Relaxed structures from a DFT study of the gas-phase ligand exchange TaF5 + Al(C2H5)3 → Ta(C2H5)F4 + Al(C2H5)2F

They can include metastable forms and fragments. Learned potentials proposed many of the starting structures.

A free molecule (2 C, 4 F, 5 H and 1 Ta atoms, singlet), relaxed in ωB97X-D3(BJ):
12
pbc="F F F"
Ta -1.497 0.227 -0.016
C 0.588 0.367 -0.391
H 0.828 1.426 -0.176
H 0.664 0.271 -1.492
C 1.533 -0.593 0.333
H 1.298 -1.642 0.099
H 1.461 -0.48 1.425
H 2.58 -0.408 0.043
F -2.062 1.274 1.419
F -1.246 -1.228 1.152
F -1.764 1.682 -1.186
F -2.384 -0.896 -1.211

The products' complex (1 Al, 6 C, 5 F, 15 H and 1 Ta atoms, singlet), relaxed in ωB97X-D3(BJ):
28
pbc="F F F"
Ta -0.167 -0.232 -1.996
F 0.407 1.5 -2.423
F -0.314 -2.008 -1.408
F -0.328 0.365 0.022
F -0.06 -0.774 -3.766
F 1.696 -0.361 -1.01
Al 1.317 0.01 0.75
C -2.243 0.215 -1.901
H -2.315 1.285 -1.639
H -2.578 0.125 -2.953
C -3.096 -0.646 -0.966
H -3.054 -1.709 -1.247
H -4.151 -0.332 -0.99
H -2.746 -0.564 0.075
C 2.178 1.676 1.257
H 1.775 1.988 2.239
H 3.249 1.473 1.447
C 2.031 2.818 0.238
H 2.463 2.549 -0.739
H 2.526 3.746 0.571
H 0.972 3.063 0.054
C 1.185 -1.643 1.772
H 1.771 -1.537 2.703
H 1.677 -2.456 1.207
C -0.259 -2.057 2.11
H -0.301 -2.981 2.711
H -0.786 -1.276 2.684
H -0.849 -2.238 1.198

An intermediate (1 Al, 6 C, 5 F, 15 H and 1 Ta atoms, singlet), relaxed in ωB97X-D3(BJ):
28
pbc="F F F"
Ta 1.028 2.198 0.137
F 2.723 2.522 0.823
F 0.49 3.926 -0.306
F 1.637 1.808 -1.602
F 0.216 2.225 1.829
F -0.845 1.667 -0.569
Al -0.696 -0.144 -0.552
C 1.247 -0.104 0.459
H 1.127 -1.034 -0.135
H 2.273 0.135 0.108
C 1.291 -0.475 1.951
H 1.908 -1.372 2.117
H 0.285 -0.675 2.344
H 1.718 0.335 2.558
C -1.979 -0.871 0.723
H -1.559 -1.782 1.191
H -2.835 -1.238 0.126
C -2.482 0.099 1.804
H -2.95 0.991 1.356
H -3.233 -0.365 2.466
H -1.664 0.467 2.443
C -0.448 -0.741 -2.396
H -1.289 -1.413 -2.652
H -0.57 0.14 -3.052
C 0.883 -1.435 -2.727
H 0.939 -1.757 -3.78
H 1.741 -0.766 -2.551
H 1.042 -2.34 -2.113

The reactants' complex (1 Al, 6 C, 5 F, 15 H and 1 Ta atoms, singlet), relaxed in ωB97X-D3(BJ):
28
pbc="F F F"
Ta 0.461 0.478 2.687
F 2.111 0.813 3.415
F 0.154 2.293 2.316
F 0.804 0.271 0.789
F -0.688 0.516 4.141
F 0.677 -1.384 2.813
Al -0.179 -0.382 -0.891
C 0.261 1.128 -2.064
H 1.355 1.167 -2.22
H -0.163 0.946 -3.071
C -0.241 2.479 -1.53
H 0.008 3.326 -2.192
H 0.19 2.713 -0.54
H -1.338 2.484 -1.405
C 0.697 -2.129 -1.058
H 0.181 -2.722 -1.837
H 0.546 -2.7 -0.122
C 2.197 -2.044 -1.383
H 2.749 -1.482 -0.608
H 2.679 -3.034 -1.463
H 2.375 -1.518 -2.336
C -1.969 -0.349 -0.006
H -2.624 0.39 -0.499
H -2.456 -1.33 -0.149
C -1.939 -0.044 1.493
H -2.91 -0.055 2.014
H -1.36 -0.823 2.035
H -1.576 0.992 1.671
